Relaxed surfaces of ZrSc4N5 (I4/m)

Miller indices refer to the conventional cell with roughly a = 7.1 Å, c = 4.5 Å. A slab's termination, or an adsorbate's site, needn't be the most stable one. Unless it was free, the lattice is the bulk crystal's, which may come from another functional.

A (310) slab (25 N, 20 Sc and 5 Zr atoms), relaxed in r2SCAN:
50
Lattice="4.5127 0 0 2.2564 11.2825 0 0 0 24.0503" pbc="T T F"
N 4.513 0.027 7.526
N 2.256 2.258 7.533
N 4.513 4.489 7.537
N 2.256 6.769 7.545
Zr 4.513 2.259 7.605
Sc 2.256 4.549 7.602
Sc 4.513 6.764 7.583
Sc 2.256 9.008 7.57
N 4.513 9.026 7.563
Sc 4.513 11.265 7.588
N 4.513 2.257 9.708
N 2.256 9.026 9.746
N 4.513 11.275 9.745
Sc 2.256 2.25 9.794
N 2.256 4.515 9.759
Sc 4.513 4.54 9.781
Sc 2.256 6.766 9.776
N 4.513 6.774 9.751
Zr 4.513 9.02 9.788
Sc 2.256 11.273 9.793
Sc 2.256 0.009 12.012
N 4.513 0.003 12.024
Sc 4.513 2.247 12.016
N 2.256 2.264 12.017
Zr 2.256 4.513 12.025
N 4.513 4.513 12.025
N 2.256 6.762 12.033
Sc 4.513 6.779 12.034
Sc 2.256 9.017 12.038
N 4.513 9.023 12.027
N 2.256 0 14.304
Zr 4.513 0.006 14.262
Sc 2.256 2.26 14.274
N 4.513 2.252 14.299
N 2.256 4.511 14.292
Sc 4.513 4.486 14.269
Sc 2.256 6.776 14.256
N 4.513 6.769 14.343
N 2.256 9.033 14.305
Sc 4.513 9.036 14.258
Sc 2.256 4.477 16.448
Zr 4.513 6.767 16.445
N 0 0 16.487
Sc 2.256 0.018 16.48
N 2.256 2.257 16.505
Sc 4.513 2.262 16.468
N 4.513 4.537 16.513
N 2.256 6.768 16.517
Sc 2.256 9.043 16.462
N 4.513 8.999 16.524

A (001) slab (25 N, 20 Sc and 5 Zr atoms), relaxed in r2SCAN:
50
Lattice="7.1357 0 0 0 7.1357 0 0 0 24.0254" pbc="T T F"
N 5.014 0.706 7.524
N 0.706 2.121 7.524
N 6.43 5.014 7.524
N 2.121 6.43 7.524
Zr 0 0 7.603
Sc 2.861 1.423 7.574
Sc 5.713 2.861 7.574
N 3.568 3.568 7.553
Sc 1.423 4.275 7.574
Sc 4.275 5.713 7.574
N 0 0 9.718
N 2.858 1.433 9.734
N 5.702 2.858 9.734
N 1.433 4.277 9.734
N 4.277 5.702 9.734
Sc 4.977 0.711 9.778
Sc 0.711 2.159 9.778
Zr 3.568 3.568 9.773
Sc 6.425 4.977 9.778
Sc 2.159 6.425 9.778
Zr 0 0 12.013
N 5.003 0.71 12.013
Sc 2.859 1.416 12.013
N 0.71 2.133 12.013
Sc 5.72 2.859 12.013
N 3.568 3.568 12.013
Sc 1.416 4.277 12.013
N 6.426 5.003 12.013
Sc 4.277 5.72 12.013
N 2.133 6.426 12.013
Sc 4.977 0.711 14.247
Sc 0.711 2.159 14.247
Sc 6.425 4.977 14.247
Sc 2.159 6.425 14.247
N 0 0 14.307
N 2.858 1.433 14.292
N 5.702 2.858 14.292
Zr 3.568 3.568 14.253
N 1.433 4.277 14.292
N 4.277 5.702 14.292
Zr 0 0 16.423
N 5.014 0.706 16.502
Sc 2.861 1.423 16.452
N 0.706 2.121 16.502
Sc 5.713 2.861 16.452
N 3.568 3.568 16.473
Sc 1.423 4.275 16.452
N 6.43 5.014 16.502
Sc 4.275 5.713 16.452
N 2.121 6.43 16.502
